Relaxed surfaces of BaCa2Te3 (P-3m1)

Miller indices refer to the conventional cell with roughly a = 4.6 Å, c = 22.8 Å. A slab's termination, or an adsorbate's site, needn't be the most stable one. Unless it was free, the lattice is the bulk crystal's, which may come from another functional.

A (01-14) slab (8 Ba, 16 Ca and 24 Te atoms), relaxed in r2SCAN+rVV10 with the first 24 atoms held:
48
Lattice="4.6375 0 0 0 27.9383 0 0 0 26.244" pbc="T T F"
Te 2.319 7.383 11.186
Ba 0 4.843 11.335
Ca 0 9.595 11.268
Te 2.319 11.823 11.338
Ca 0 14.05 11.409
Te 2.319 2.309 11.479
Te 2.319 16.278 11.479
Ca 0 18.506 11.55
Te 2.319 20.734 11.62
Ba 0 27.714 11.624
Ca 0 22.962 11.691
Te 2.319 25.174 11.772
Te 0 9.692 14.472
Ba 2.319 7.152 14.62
Ca 2.319 11.904 14.553
Te 0 14.132 14.624
Ca 2.319 16.36 14.694
Te 0 4.619 14.765
Te 0 18.588 14.765
Ca 2.319 20.816 14.835
Ba 2.319 2.085 14.909
Te 0 23.044 14.906
Ca 2.319 25.272 14.976
Te 0 27.483 15.058
Te 0 5.059 7.858
Ba 2.319 2.438 8.014
Te 0 9.579 8.041
Ca 2.319 7.31 8.113
Te 0 27.829 8.093
Te 0 14.05 8.184
Ca 2.319 11.814 8.267
Te 0 18.468 8.324
Ba 2.319 25.292 8.3
Ca 2.319 16.26 8.41
Te 0 22.801 8.416
Ca 2.319 20.649 8.547
Ca 0 14.218 17.697
Te 2.319 12.065 17.828
Ca 0 18.606 17.834
Ba 0 9.574 17.944
Te 2.319 16.398 17.92
Ca 0 23.052 17.977
Te 2.319 20.816 18.06
Ca 0 27.556 18.131
Ba 0 4.49 18.23
Te 2.319 7.037 18.151
Te 2.319 25.287 18.203
Te 2.319 1.869 18.386

A (01-13) slab (12 Ba, 24 Ca and 36 Te atoms), relaxed in r2SCAN+rVV10 with the first 26 atoms held:
72
Lattice="9.275 0 0 -2.3187 25.8388 0 0 0 26.4585" pbc="T T F"
Te 0 9.454 11.453
Te 4.637 9.454 11.453
Ca 2.319 11.655 11.806
Ca 6.956 11.655 11.806
Te 0 13.856 12.159
Te 4.637 13.856 12.159
Ca 2.319 16.057 12.512
Ca 6.956 16.057 12.512
Te 0 18.258 12.866
Te 4.637 18.258 12.866
Ca 2.319 20.458 13.219
Ca 6.956 20.458 13.219
Te 0 22.642 13.581
Te 4.637 22.642 13.581
Ba 2.319 25.18 13.757
Ba 6.956 25.18 13.757
Te 2.319 1.873 13.936
Te 6.956 1.873 13.936
Ba 0 4.404 14.115
Ba 4.637 4.404 14.115
Te 2.319 6.942 14.29
Te 6.956 6.942 14.29
Ca 0 9.126 14.652
Ca 4.637 9.126 14.652
Te 2.319 11.327 15.006
Te 6.956 11.327 15.006
Te 2.314 8.056 7.878
Ca 0.288 10.176 8.486
Ca 4.35 10.169 8.484
Te 6.952 12.043 8.567
Te 2.324 12.421 8.649
Ca 4.693 14.388 9.137
Ca -0.051 14.385 9.161
Te 2.325 16.517 9.313
Te 6.954 16.521 9.295
Ca 0.018 18.633 9.824
Ca 4.622 18.636 9.827
Te 6.957 20.741 9.947
Te 2.319 20.759 9.952
Ba -0.003 23.217 10.152
Ba 4.641 23.222 10.152
Te 2.31 25.729 10.265
Te 6.965 25.731 10.266
Ba 2.319 2.425 10.494
Ba 6.955 2.39 10.5
Te -0.04 4.976 10.71
Te 4.676 4.974 10.71
Ca 2.319 7.161 10.86
Ca 6.954 7.089 11.245
Ca 4.64 13.628 15.184
Ca -0.001 13.588 15.553
Te 2.362 15.723 15.684
Te 6.915 15.725 15.684
Ca 0 17.898 15.932
Ca 4.638 17.932 15.923
Te 2.312 20.084 16.423
Te 6.962 20.085 16.423
Ca 0.002 22.322 16.636
Ca 4.634 22.32 16.636
Te 2.317 24.516 17.18
Te 6.955 24.504 17.181
Ba 6.969 1.258 17.348
Ba 2.302 1.26 17.35
Te -0.005 3.822 17.622
Te 4.637 3.758 17.623
Ba 2.382 6.286 17.686
Ba 6.887 6.279 17.724
Te -0.007 8.592 17.863
Te 4.64 8.988 18.01
Ca 2.045 10.806 18.009
Ca 7.228 10.814 18.009
Te 0.004 12.912 18.582
